Relaxed surfaces of TaScB3H (R-3m)

Miller indices refer to the conventional cell with roughly a = 3.1 Å, c = 38.9 Å. A slab's termination, or an adsorbate's site, needn't be the most stable one. Unless it was free, the lattice is the bulk crystal's, which may come from another functional.

A (0001) slab (6 B, 2 H, 2 Sc and 2 Ta atoms), relaxed in r2SCAN:
12
Lattice="3.1183 0 0 -1.5591 2.7005 0 0 0 26.8127" pbc="T T F"
H 0 0 7.339
Sc 0 1.8 8.422
B 0 0 10.119
B 1.559 0.9 10.075
Ta 0 1.8 11.797
B 0 0 13.409
B 1.559 0.9 13.404
Ta 0 1.8 15.016
B 0 0 16.737
B 1.559 0.9 16.694
Sc 0 1.8 18.391
H 1.559 0.9 19.474

A (1 0 -1 10) slab (30 B, 10 H, 10 Sc and 10 Ta atoms), relaxed in r2SCAN:
60
Lattice="3.1183 0 0 0 15.8542 0 0 0 25.1972" pbc="T T F"
H 0 15.627 6.915
Sc 1.559 1.037 7.524
B 0 2.98 7.63
B 1.559 7.076 7.917
B 1.559 3.51 8.106
Ta 0 5.322 8.2
B 0 11.212 8.214
B 0 7.676 8.285
Ta 1.559 9.436 8.502
Sc 0 13.703 8.472
H 1.559 15.07 8.581
B 1.559 11.823 8.691
H 1.559 1.223 9.509
B 1.559 4.431 9.803
Sc 0 2.487 9.962
B 0 8.638 10.092
B 1.559 12.878 10.233
Ta 1.559 6.844 10.333
B 0 4.989 10.493
Ta 0 11.015 10.575
Sc 1.559 15.356 10.667
B 1.559 9.192 10.798
B 0 13.452 10.937
H 0 0.753 10.976
H 0 2.798 11.911
B 0 5.958 12.043
Sc 1.559 4.047 12.237
B 1.559 10.217 12.25
B 0 14.458 12.445
Ta 0 8.382 12.491
Ta 1.559 12.593 12.706
B 1.559 6.517 12.752
B 0 10.758 12.947
Sc 0 1.074 12.96
B 1.559 15.018 13.154
H 1.559 2.323 13.287
H 1.559 4.369 14.222
B 1.559 7.523 14.261
B 0 11.783 14.399
Sc 0 5.62 14.53
Ta 1.559 9.96 14.623
B 1.559 0.132 14.704
Ta 0 14.131 14.864
B 0 8.097 14.964
B 1.559 12.337 15.105
Sc 1.559 2.634 15.235
B 0 0.69 15.394
H 0 3.898 15.688
B 0 9.153 16.507
H 0 5.905 16.617
Sc 1.559 7.273 16.725
Ta 0 11.54 16.695
B 1.559 13.3 16.912
B 1.559 9.764 16.983
Ta 1.559 15.653 16.997
B 0 1.611 17.092
B 0 13.9 17.28
B 1.559 2.142 17.568
Sc 0 4.084 17.673
H 1.559 5.348 18.283

A (01-18) slab (30 B, 10 H, 10 Sc and 10 Ta atoms), relaxed in r2SCAN:
60
Lattice="3.1183 0 0 0 14.9059 0 0 0 26.6982" pbc="T T F"
Sc 1.559 12.525 7.389
B 0 10.694 7.606
H 1.559 14.561 7.983
B 1.559 6.693 8.326
B 1.559 10.291 8.25
Ta 0 8.459 8.45
H 0 13.054 8.563
B 0 6.144 8.761
B 0 2.657 9.082
Ta 1.559 4.425 9.159
Sc 0 0.13 9.406
B 1.559 2.093 9.635
B 1.559 9.509 9.913
Sc 0 11.487 9.921
B 0 5.377 10.662
Ta 1.559 7.187 10.711
B 0 9.099 10.711
H 0 13.395 10.697
H 1.559 11.857 11.112
B 1.559 1.137 11.201
Ta 0 3.068 11.388
B 1.559 4.913 11.423
B 0 0.737 12.019
Sc 1.559 13.681 11.97
B 0 8.211 12.299
Sc 1.559 10.188 12.312
B 1.559 4.034 12.967
Ta 0 5.894 13.018
B 1.559 7.821 13.116
H 1.559 12.024 13.18
H 0 10.515 13.518
B 0 14.717 13.582
Ta 1.559 1.739 13.68
B 0 3.598 13.731
Sc 0 12.35 14.387
B 1.559 14.327 14.399
B 1.559 6.896 14.679
Sc 0 8.857 14.729
B 0 2.72 15.275
Ta 1.559 4.564 15.31
B 0 6.495 15.497
H 0 10.682 15.587
Ta 0 0.446 15.988
B 1.559 2.256 16.036
H 1.559 9.144 16.001
B 1.559 13.439 15.987
Sc 1.559 11.052 16.777
B 0 13.029 16.785
B 0 5.54 17.063
Sc 1.559 7.503 17.292
Ta 0 3.207 17.539
B 1.559 4.976 17.617
B 1.559 1.489 17.937
H 1.559 9.484 18.135
Ta 1.559 14.08 18.248
B 0 0.94 18.372
B 0 12.248 18.448
H 0 7.977 18.715
B 1.559 11.845 19.093
Sc 0 10.013 19.309

A (0 1 -1 11) slab (30 B, 10 H, 10 Sc and 10 Ta atoms), relaxed in r2SCAN:
60
Lattice="3.1183 0 0 1.5591 16.382 0 0 0 25.686" pbc="T T F"
H 3.118 3.306 7.205
Sc 1.559 2.29 8.115
B 3.118 0.289 8.153
B 3.118 12.642 8.313
B 1.559 8.528 8.431
Sc 1.559 6.093 8.633
B 1.559 12.031 8.656
Ta 1.559 14.377 8.678
B 3.118 16.214 8.683
B 3.118 7.898 8.849
Ta 3.118 10.283 8.795
H 1.559 4.106 9.238
H 3.118 2.506 9.452
B 3.118 15.176 10.275
B 3.118 6.712 10.378
B 1.559 10.992 10.421
Sc 3.118 0.757 10.541
Sc 3.118 4.231 10.693
Ta 3.118 12.776 10.741
Ta 1.559 8.598 10.794
B 1.559 14.668 11.008
B 1.559 6.172 11.094
B 3.118 10.417 11.105
H 3.118 2.448 11.638
H 1.559 0.914 11.777
B 1.559 5.016 12.485
B 3.118 9.314 12.501
B 1.559 13.564 12.457
Ta 1.559 11.152 12.831
Sc 3.118 15.508 12.761
Sc 1.559 2.566 12.925
Ta 3.118 6.922 12.855
B 3.118 4.51 13.229
B 1.559 8.76 13.185
B 3.118 13.058 13.201
H 1.559 0.778 13.909
H 1.559 15.625 14.048
B 1.559 7.657 14.581
B 3.118 11.902 14.592
B 3.118 3.406 14.678
Ta 1.559 5.297 14.945
Ta 3.118 9.476 14.892
Sc 1.559 13.843 14.993
Sc 3.118 0.935 15.145
B 3.118 7.082 15.265
B 1.559 11.362 15.308
B 1.559 2.898 15.411
H 1.559 15.568 16.234
H 3.118 13.968 16.448
B 1.559 10.176 16.837
Ta 1.559 7.791 16.891
B 1.559 1.859 17.003
Ta 3.118 3.697 17.008
B 3.118 6.043 17.03
Sc 3.118 11.981 17.053
B 3.118 9.546 17.255
B 1.559 5.432 17.373
B 3.118 1.403 17.533
Sc 3.118 15.784 17.571
H 1.559 14.768 18.481

A (11-23) slab (42 B, 14 H, 14 Sc and 14 Ta atoms), relaxed in r2SCAN:
84
Lattice="5.401 0 0 -0.9002 13.1437 0 0 0 25.6018" pbc="T T F"
Sc 1.827 8.412 7.339
H 3.122 6.783 7.499
B -0.026 9.852 7.806
B 3.632 9.873 7.823
Ta 1.803 11.422 8.092
B 0.001 12.983 8.209
B 3.614 12.981 8.207
Ta 2.712 1.397 8.477
Sc 2.755 4.606 8.464
H 0.969 6.98 8.512
B 4.54 2.947 8.582
B 0.884 2.959 8.593
Sc 4.511 7.791 8.924
H 4.236 5.744 9.032
B 2.703 9.499 9.295
B 0.89 9.559 9.307
Ta 4.495 11.204 9.496
B 0.891 12.794 9.747
B 2.711 12.798 9.747
Ta -0.001 1.247 9.894
B 1.798 2.898 10.107
B 3.605 2.94 10.116
H 1.927 5.507 10.148
Sc -0.003 4.653 10.193
H -0.033 6.702 10.49
Sc 1.763 7.578 10.55
B 3.592 9.245 10.832
B 0.01 9.314 10.835
Ta 1.808 10.972 11.063
B 0.004 12.602 11.281
B 3.599 12.592 11.282
Ta 2.701 1.078 11.476
B 4.485 2.737 11.671
B 0.907 2.794 11.67
Sc 2.689 4.474 11.838
H 4.517 5.339 11.909
H 2.663 6.514 12.022
Sc 4.512 7.391 12.174
B 0.901 9.048 12.376
B 2.711 9.106 12.385
Ta 4.5 10.784 12.592
B 0.905 12.397 12.801
B 2.695 12.411 12.801
Ta 0.001 0.881 13.01
B 1.79 2.559 13.217
B 3.6 2.616 13.226
Sc -0.011 4.273 13.428
H 1.838 5.15 13.58
H -0.016 6.325 13.693
Sc 1.811 7.19 13.763
B 0.016 8.927 13.931
B 3.593 8.87 13.932
Ta 1.799 10.587 14.126
B 0.002 12.216 14.319
B 3.596 12.206 14.321
Ta 2.693 0.692 14.539
B 0.908 2.419 14.769
B 4.491 2.35 14.767
Sc 2.738 4.087 15.052
H 4.534 4.962 15.112
Sc 4.503 7.011 15.409
H 2.574 6.157 15.454
B 0.896 8.724 15.486
B 2.703 8.766 15.494
Ta 4.502 10.417 15.708
B 0.889 12.01 15.855
B 2.71 12.014 15.854
Ta 0.005 0.46 16.106
B 3.61 2.105 16.295
B 1.797 2.165 16.307
H 0.265 5.921 16.57
Sc -0.01 3.873 16.678
B -0.039 8.718 17.02
B 3.616 8.705 17.009
H 3.532 4.684 17.089
Sc 1.746 7.058 17.138
Ta 1.789 10.267 17.125
B -0.013 11.827 17.395
B 3.6 11.825 17.393
Ta 2.697 0.242 17.509
B 0.869 1.791 17.779
B 4.527 1.812 17.796
H 1.379 4.881 18.103
Sc 2.674 3.252 18.262

A (11-20) slab (42 B, 14 H, 14 Sc and 14 Ta atoms), relaxed in r2SCAN:
84
Lattice="5.401 0 0 1.8003 13.0509 0 0 0 24.2548" pbc="T T F"
H 1.876 5.985 7.093
H 5.325 7.066 7.093
Sc 5.491 4.852 7.257
Sc 1.711 8.199 7.257
B 3.595 0.007 7.49
B 1.838 3.135 7.491
B 3.582 3.16 7.494
B 3.619 9.891 7.494
B 5.363 9.916 7.491
B 3.607 13.044 7.49
Ta 5.412 1.59 7.566
Ta 1.789 11.461 7.566
Sc 2.685 5.049 8.838
H 4.547 5.874 8.785
H 2.654 7.176 8.785
Sc 4.516 8.002 8.838
B 0.909 0.008 9.037
Ta 2.705 1.603 8.993
B 0.905 3.328 9.01
B 4.496 3.276 9.006
B 6.296 9.722 9.01
B 2.706 9.775 9.006
Ta 4.496 11.448 8.993
B 6.292 13.043 9.037
Sc 5.388 5.077 10.515
H 1.837 5.924 10.464
H 5.365 7.127 10.464
Sc 1.813 7.974 10.515
B 3.604 0.007 10.589
Ta 5.399 1.631 10.582
B 1.785 3.309 10.573
B 3.606 3.361 10.568
B 3.595 9.69 10.568
B 5.416 9.742 10.573
Ta 1.803 11.42 10.582
B 3.597 13.044 10.589
B 0.895 0.002 12.127
Ta 2.699 1.628 12.127
B 4.489 3.328 12.127
B 0.899 3.367 12.127
Sc 2.685 5.061 12.127
H 4.514 5.946 12.127
H 2.687 7.105 12.127
Sc 4.516 7.989 12.127
B 2.712 9.723 12.127
B 6.302 9.684 12.127
Ta 4.502 11.423 12.127
B 6.307 13.049 12.127
B 3.604 0.007 13.666
Ta 5.399 1.631 13.673
B 1.785 3.309 13.682
B 3.606 3.361 13.687
Sc 5.388 5.077 13.74
Sc 1.813 7.974 13.74
B 3.595 9.69 13.687
B 5.416 9.742 13.682
Ta 1.803 11.42 13.673
B 3.597 13.044 13.666
H 1.837 5.924 13.791
H 5.365 7.127 13.791
B 0.909 0.008 15.218
B 0.905 3.328 15.245
B 4.496 3.276 15.249
B 6.296 9.722 15.245
B 2.706 9.775 15.249
B 6.292 13.043 15.218
Ta 2.705 1.603 15.262
Ta 4.496 11.448 15.262
Sc 2.685 5.049 15.416
Sc 4.516 8.002 15.416
H 4.547 5.874 15.47
H 2.654 7.176 15.47
Ta 5.412 1.59 16.689
Ta 1.789 11.461 16.689
B 3.595 0.007 16.765
B 1.838 3.135 16.763
B 3.582 3.16 16.761
B 3.619 9.891 16.761
B 5.363 9.916 16.763
B 3.607 13.044 16.765
Sc 5.491 4.852 16.997
Sc 1.711 8.199 16.997
H 1.876 5.985 17.161
H 5.325 7.066 17.161

A (1 1 -2 12) slab (48 B, 16 H, 16 Sc and 16 Ta atoms), relaxed in r2SCAN:
96
Lattice="5.401 0 0 1.8003 14.4644 0 0 0 26.2642" pbc="T T F"
H 0.327 0.989 7.106
Sc 1.734 2.416 7.351
Ta 1.8 9.192 7.834
H 2.684 0.715 8.011
B 3.613 3.674 8.282
B 5.353 3.686 8.286
B 3.623 10.488 8.252
B 5.378 10.511 8.271
B 0.94 7.159 8.35
B 2.647 7.163 8.355
Sc 4.489 1.457 8.645
Sc 1.84 12.169 8.774
Ta 1.788 5.035 9.028
Ta 4.49 8.515 9.044
H 3.564 13.088 9.206
H 7.03 14.193 9.435
B 0.891 2.828 9.556
B 2.697 2.863 9.567
B 3.607 6.414 9.596
B 5.374 6.42 9.595
B 6.295 10.033 9.749
B 2.687 10.082 9.769
Sc 1.801 0.537 10.023
Ta 4.494 4.35 10.333
Sc 4.487 11.644 10.306
Ta 1.794 7.894 10.495
H 6.368 12.435 10.59
B 3.587 2.057 10.89
B 5.415 2.101 10.917
B 0.885 5.769 11.071
B 2.703 5.78 11.074
H 4.5 13.527 11.105
B 3.591 9.37 11.152
B 5.392 9.422 11.173
Sc 6.316 14.307 11.483
Ta 1.796 3.611 11.7
Ta 4.489 7.22 11.843
Sc 1.788 10.968 11.85
H 3.632 11.753 12.14
B 0.909 1.344 12.273
B 2.708 1.398 12.3
B 3.598 5.062 12.45
B 5.4 5.078 12.455
B 6.288 8.726 12.582
B 2.692 8.773 12.602
H 1.783 12.839 12.592
Sc 3.617 13.608 12.964
Ta 4.507 2.908 13.056
Ta 1.794 6.527 13.208
Sc 4.484 10.29 13.3
B 3.609 0.662 13.662
B 5.414 0.708 13.682
H 6.318 11.06 13.672
B 0.901 4.356 13.809
B 2.703 4.372 13.815
B 3.593 8.036 13.964
B 5.392 8.091 13.991
H 4.469 12.145 14.124
Ta 1.812 2.214 14.422
Sc 6.313 12.93 14.414
Ta 4.505 5.823 14.564
Sc 1.785 9.591 14.782
B 0.909 0.012 15.091
B 2.711 0.064 15.112
B 3.598 3.654 15.19
B 5.416 3.665 15.193
H 3.601 10.372 15.159
B 6.288 7.333 15.347
B 2.714 7.377 15.374
H 1.734 11.463 15.674
Ta 4.507 1.54 15.77
Ta 1.807 5.084 15.931
Sc 3.614 12.254 15.958
Sc 4.5 8.897 16.241
B 5.414 13.817 16.495
B 1.806 13.865 16.515
B 0.927 3.014 16.669
B 2.694 3.02 16.668
B 3.604 6.571 16.697
B 5.411 6.606 16.708
H 6.472 9.706 16.829
H 4.537 10.811 17.058
Ta 1.812 0.919 17.221
Ta 4.513 4.399 17.236
Sc 6.262 11.729 17.49
Sc 1.812 7.977 17.619
B 3.655 2.271 17.909
B 5.361 2.275 17.914
B 0.948 5.748 17.978
B 2.688 5.76 17.983
B 2.724 13.387 17.993
B 4.478 13.411 18.012
H 3.617 8.719 18.253
Ta 4.501 0.242 18.431
Sc 4.568 7.018 18.913
H 5.974 8.445 19.158
